Relaxed surfaces of Au (Im-3m)

Miller indices refer to the conventional cell with roughly a = 3.2 Å. A slab's termination, or an adsorbate's site, needn't be the most stable one. Unless it was free, the lattice is the bulk crystal's, which may come from another functional.

A (211) slab (Au7), relaxed in RPBE:
7
Lattice="2.8903 0 0 0 4.7198 0 0 0 22.395" pbc="T T F"
Au 0.399 0 7.372
Au 1.846 2.36 7.829
Au 1.861 0 9.889
Au 0 2.36 11.198
Au 1.029 0 12.506
Au 1.045 2.36 14.566
Au 2.491 0 15.023

A (211) slab with OH added as an adsorbate (Au28HO), relaxed in RPBE with the first 16 atoms held:
30
Lattice="5.7806 4.7198 0 -5.7806 4.7198 0 0 0 22.395" pbc="T T F"
Au -5.381 4.72 6.122
Au -2.491 4.72 6.122
Au 0.399 4.72 6.122
Au 3.29 4.72 6.122
Au -1.045 2.36 6.579
Au 1.846 2.36 6.579
Au -1.045 7.08 6.579
Au 1.846 7.08 6.579
Au -3.92 4.72 8.639
Au -1.029 4.72 8.639
Au 1.861 4.72 8.639
Au 4.751 4.72 8.639
Au -2.89 2.36 9.948
Au 0 2.36 9.948
Au 2.89 2.36 9.948
Au 0 7.08 9.948
Au 0.995 4.718 11.218
Au -4.79 4.719 11.29
Au -1.954 4.718 11.293
Au 3.952 4.716 11.303
Au 1.063 7.076 12.95
Au 1.063 2.346 12.959
Au -1.825 2.349 13.052
Au -1.834 7.07 13.055
Au -0.358 4.711 13.758
Au 2.451 4.712 13.767
Au -3.198 4.706 13.863
Au 5.283 4.708 13.893
O -4.712 4.726 15.534
H 1.073 8.546 15.907

A (211) slab with OH added as an adsorbate (Au28HO), relaxed in RPBE with the first 16 atoms held:
30
Lattice="5.7806 4.7198 0 -5.7806 4.7198 0 0 0 22.395" pbc="T T F"
Au -5.381 4.72 6.122
Au -2.491 4.72 6.122
Au 0.399 4.72 6.122
Au 3.29 4.72 6.122
Au -1.045 2.36 6.579
Au 1.846 2.36 6.579
Au -1.045 7.08 6.579
Au 1.846 7.08 6.579
Au -3.92 4.72 8.639
Au -1.029 4.72 8.639
Au 1.861 4.72 8.639
Au 4.751 4.72 8.639
Au -2.89 2.36 9.948
Au 0 2.36 9.948
Au 2.89 2.36 9.948
Au 0 7.08 9.948
Au -1.926 4.72 11.233
Au 0.999 4.72 11.237
Au -4.853 4.72 11.3
Au 3.912 4.72 11.29
Au -1.841 2.35 13.081
Au 1.055 2.353 13.07
Au -1.841 7.09 13.081
Au 1.055 7.086 13.07
Au -3.256 4.72 13.749
Au -0.403 4.72 13.743
Au 2.451 4.72 13.755
Au 5.388 4.72 13.922
O 5.45 4.72 15.994
H 4.529 4.72 16.311

A (211) slab (Au28), relaxed in RPBE with the first 16 atoms held:
28
Lattice="5.7806 4.7198 0 -5.7806 4.7198 0 0 0 22.395" pbc="T T F"
Au -5.381 4.72 6.122
Au -2.491 4.72 6.122
Au 0.399 4.72 6.122
Au 3.29 4.72 6.122
Au -1.045 2.36 6.579
Au 1.846 2.36 6.579
Au -1.045 7.08 6.579
Au 1.846 7.08 6.579
Au -3.92 4.72 8.639
Au -1.029 4.72 8.639
Au 1.861 4.72 8.639
Au 4.751 4.72 8.639
Au -2.89 2.36 9.948
Au 0 2.36 9.948
Au 2.89 2.36 9.948
Au 0 7.08 9.948
Au -4.812 4.72 11.254
Au -1.921 4.72 11.255
Au 0.968 4.719 11.254
Au 3.859 4.719 11.255
Au -1.908 2.357 13.268
Au 0.982 2.357 13.288
Au -1.908 7.077 13.268
Au 0.982 7.077 13.281
Au -3.352 4.717 13.774
Au -0.462 4.717 13.774
Au 2.428 4.717 13.773
Au 5.319 4.716 13.773

A (211) slab with O2H added as an adsorbate (Au28HO2), relaxed in RPBE with the first 16 atoms held:
31
Lattice="5.7806 4.7198 0 -5.7806 4.7198 0 0 0 22.395" pbc="T T F"
Au -5.381 4.72 6.122
Au -2.491 4.72 6.122
Au 0.399 4.72 6.122
Au 3.29 4.72 6.122
Au -1.045 2.36 6.579
Au 1.846 2.36 6.579
Au -1.045 7.08 6.579
Au 1.846 7.08 6.579
Au -3.92 4.72 8.639
Au -1.029 4.72 8.639
Au 1.861 4.72 8.639
Au 4.751 4.72 8.639
Au -2.89 2.36 9.948
Au 0 2.36 9.948
Au 2.89 2.36 9.948
Au 0 7.08 9.948
Au 0.981 4.723 11.233
Au 3.902 4.726 11.244
Au -4.764 4.717 11.288
Au -1.948 4.718 11.298
Au 1.095 2.347 13.06
Au -1.793 2.364 13.088
Au -1.789 7.081 13.063
Au 1.097 7.097 13.086
Au -0.324 4.721 13.759
Au 2.515 4.719 13.751
Au 5.378 4.723 13.765
Au -3.196 4.723 13.9
O -3.434 4.829 16.022
O -4.808 4.683 16.435
H 0.963 8.477 16.754

A (211) slab with O2H added as an adsorbate (Au28HO2), relaxed in RPBE with the first 16 atoms held:
31
Lattice="5.7806 4.7198 0 -5.7806 4.7198 0 0 0 22.395" pbc="T T F"
Au -5.381 4.72 6.122
Au -2.491 4.72 6.122
Au 0.399 4.72 6.122
Au 3.29 4.72 6.122
Au -1.045 2.36 6.579
Au 1.846 2.36 6.579
Au -1.045 7.08 6.579
Au 1.846 7.08 6.579
Au -3.92 4.72 8.639
Au -1.029 4.72 8.639
Au 1.861 4.72 8.639
Au 4.751 4.72 8.639
Au -2.89 2.36 9.948
Au 0 2.36 9.948
Au 2.89 2.36 9.948
Au 0 7.08 9.948
Au 1.004 4.715 11.226
Au -4.778 4.719 11.285
Au -1.935 4.723 11.286
Au 3.952 4.722 11.295
Au 1.067 2.351 12.996
Au 1.067 7.083 12.982
Au -1.825 2.357 13.076
Au -1.823 7.08 13.077
Au -3.207 4.719 13.842
Au -0.356 4.719 13.764
Au 2.466 4.719 13.768
Au 5.321 4.72 13.868
O -4.706 4.545 15.618
O 1.161 0.98 16.511
H 0.374 0.825 17.069

A (211) slab with O added as an adsorbate (Au28O), relaxed in RPBE with the first 16 atoms held:
29
Lattice="5.7806 4.7198 0 -5.7806 4.7198 0 0 0 22.395" pbc="T T F"
Au -5.381 4.72 6.122
Au -2.491 4.72 6.122
Au 0.399 4.72 6.122
Au 3.29 4.72 6.122
Au -1.045 2.36 6.579
Au 1.846 2.36 6.579
Au -1.045 7.08 6.579
Au 1.846 7.08 6.579
Au -3.92 4.72 8.639
Au -1.029 4.72 8.639
Au 1.861 4.72 8.639
Au 4.751 4.72 8.639
Au -2.89 2.36 9.948
Au 0 2.36 9.948
Au 2.89 2.36 9.948
Au 0 7.08 9.948
Au 0.951 4.712 11.234
Au -4.829 4.737 11.286
Au -1.972 4.738 11.267
Au 3.882 4.747 11.271
Au -1.89 2.447 13.003
Au 1.011 2.48 12.955
Au -1.858 7.166 12.988
Au 1.016 7.154 13.022
Au -0.412 4.818 13.774
Au 2.419 4.815 13.774
Au -3.197 4.732 13.906
Au 5.205 4.73 13.913
O 1.007 1.114 14.781

A (211) slab with O added as an adsorbate (Au28O), relaxed in RPBE with the first 16 atoms held:
29
Lattice="5.7806 4.7198 0 -5.7806 4.7198 0 0 0 22.395" pbc="T T F"
Au -5.381 4.72 6.122
Au -2.491 4.72 6.122
Au 0.399 4.72 6.122
Au 3.29 4.72 6.122
Au -1.045 2.36 6.579
Au 1.846 2.36 6.579
Au -1.045 7.08 6.579
Au 1.846 7.08 6.579
Au -3.92 4.72 8.639
Au -1.029 4.72 8.639
Au 1.861 4.72 8.639
Au 4.751 4.72 8.639
Au -2.89 2.36 9.948
Au 0 2.36 9.948
Au 2.89 2.36 9.948
Au 0 7.08 9.948
Au -1.945 4.72 11.212
Au -4.884 4.72 11.291
Au 1.006 4.72 11.295
Au 3.831 4.72 11.291
Au -1.864 2.365 12.913
Au -1.864 7.075 12.913
Au 1.027 2.363 12.975
Au 1.027 7.077 12.975
Au -3.297 4.72 13.743
Au -0.482 4.72 13.751
Au 5.439 4.72 13.887
Au 2.315 4.72 13.959
O 3.908 4.72 15.241

A (211) slab with H added as an adsorbate (Au28H), relaxed in RPBE with the first 16 atoms held:
29
Lattice="5.7806 4.7198 0 -5.7806 4.7198 0 0 0 22.395" pbc="T T F"
Au -5.381 4.72 6.122
Au -2.491 4.72 6.122
Au 0.399 4.72 6.122
Au 3.29 4.72 6.122
Au -1.045 2.36 6.579
Au 1.846 2.36 6.579
Au -1.045 7.08 6.579
Au 1.846 7.08 6.579
Au -3.92 4.72 8.639
Au -1.029 4.72 8.639
Au 1.861 4.72 8.639
Au 4.751 4.72 8.639
Au -2.89 2.36 9.948
Au 0 2.36 9.948
Au 2.89 2.36 9.948
Au 0 7.08 9.948
Au -1.954 4.72 11.231
Au 3.817 4.72 11.25
Au -4.897 4.72 11.284
Au 0.987 4.72 11.287
Au -1.925 2.37 13.023
Au -1.925 7.069 13.023
Au 0.964 2.36 13.111
Au 0.964 7.08 13.111
Au -3.375 4.72 13.754
Au -0.487 4.72 13.761
Au 2.389 4.72 13.904
Au 5.304 4.72 13.888
H 3.854 4.72 14.929

A (211) slab with H added as an adsorbate (Au28H), relaxed in RPBE with the first 16 atoms held:
29
Lattice="5.7806 4.7198 0 -5.7806 4.7198 0 0 0 22.395" pbc="T T F"
Au -5.381 4.72 6.122
Au -2.491 4.72 6.122
Au 0.399 4.72 6.122
Au 3.29 4.72 6.122
Au -1.045 2.36 6.579
Au 1.846 2.36 6.579
Au -1.045 7.08 6.579
Au 1.846 7.08 6.579
Au -3.92 4.72 8.639
Au -1.029 4.72 8.639
Au 1.861 4.72 8.639
Au 4.751 4.72 8.639
Au -2.89 2.36 9.948
Au 0 2.36 9.948
Au 2.89 2.36 9.948
Au 0 7.08 9.948
Au -4.741 4.715 11.266
Au -1.871 4.737 11.268
Au 1.049 4.683 11.271
Au 3.959 4.733 11.27
Au -0.383 5.622 13.64
Au 2.498 5.622 13.645
Au -1.848 3.231 13.735
Au -1.817 7.951 13.735
Au -0.43 0.883 13.758
Au 1.056 3.275 13.824
Au -3.236 5.603 13.752
Au 1.058 7.951 13.75
H 1.061 1.657 14.645

A (211) slab with Cl added as an adsorbate (Au28Cl), relaxed in RPBE with the first 16 atoms held:
29
Lattice="5.7806 4.7198 0 -5.7806 4.7198 0 0 0 22.395" pbc="T T F"
Au -5.381 4.72 6.122
Au -2.491 4.72 6.122
Au 0.399 4.72 6.122
Au 3.29 4.72 6.122
Au -1.045 2.36 6.579
Au 1.846 2.36 6.579
Au -1.045 7.08 6.579
Au 1.846 7.08 6.579
Au -3.92 4.72 8.639
Au -1.029 4.72 8.639
Au 1.861 4.72 8.639
Au 4.751 4.72 8.639
Au -2.89 2.36 9.948
Au 0 2.36 9.948
Au 2.89 2.36 9.948
Au 0 7.08 9.948
Au 0.992 4.72 11.221
Au -4.793 4.718 11.287
Au -1.958 4.719 11.288
Au 3.948 4.72 11.297
Au -1.827 2.36 13.041
Au 1.066 2.352 12.96
Au -1.826 7.08 13.038
Au 1.065 7.086 12.965
Au -0.357 4.72 13.757
Au 2.455 4.719 13.765
Au -3.198 4.72 13.862
Au 5.295 4.72 13.881
Cl -4.708 4.723 15.896
